Trigonal Zr3Re8Al from first principles

This crystal was built from Ti3Mn8Al (P3m1; itself a constructed crystal) by replacing Mn by Re, then replacing Ti by Zr.

VASP relaxed the cell in r2SCAN, with PBE PAW potentials (Al, Zr_sv, Re), a 450 eV cutoff, Gaussian smearing of 0.1 eV. That geometry also served for LDA (VASP). A copy was also relaxed with PBEsol (Quantum ESPRESSO) and the machine-learned potential MACE-MPA-0.

Computing times, on virtual CPUs of a shared Intel Xeon server
Method | k-points | One run
r2SCAN (VASP) | 8×8×4 | not given
r2SCAN (GPAW) | 8×8×4 | 23 min on 8 CPUs
PBEsol (Quantum ESPRESSO) | 8×8×4 | not given
LDA (VASP) | 8×8×4 | not given
OFR2 (VASP) | 8×8×4 | not given
LAK (VASP) | 8×8×4 | not given
MACE-MPA-0 | n/a | under 1 s on 1 CPU
One run is the wall time to compute the 12-atom cell from scratch, at fixed geometry with those k-points, plus any analysis of its bands, orbitals and charges, which differs between methods.

The density of states is a broadened average over interpolated bands, and can be 20% or more from the value at the Fermi level itself.

{"space_group": "P3m1 (No. 156)", "abc_angstrom": [5.238, 5.238, 8.564], "angles": [90, 90, 120], "sites": [["Al", "1b", 0.3333, 0.6667, 0.8766], ["Zr", "1a", 0, 0, 0.9973], ["Zr", "1a", 0, 0, 0.3765], ["Zr", "1b", 0.3333, 0.6667, 0.5124], ["Re", "1c", 0.6667, 0.3333, 0.4349], ["Re", "1c", 0.6667, 0.3333, 0.9396], ["Re", "3d", 0.0125, 0.5062, 0.1877], ["Re", "3d", 0.3227, 0.1613, 0.6912]]}

Method | Formation energy (eV/atom) | Volume per atom (Å³) | Bulk modulus (GPa) | Density of states within 0.4 eV of E_F (states/eV per atom)
r2SCAN | −0.331 | 16.96 | n/a | 0.70
PBEsol | −0.255 | 16.72 | n/a | 0.75
MACE-MPA-0 | −0.259 | 17.11 | 262 | n/a
LDA | n/a | n/a | n/a | 0.77

It has no band gap in r2SCAN, and the states at the Fermi level are mainly Re d.

At 0 K, MACE-MPA-0 finds no imaginary vibration in a supercell of 48 atoms.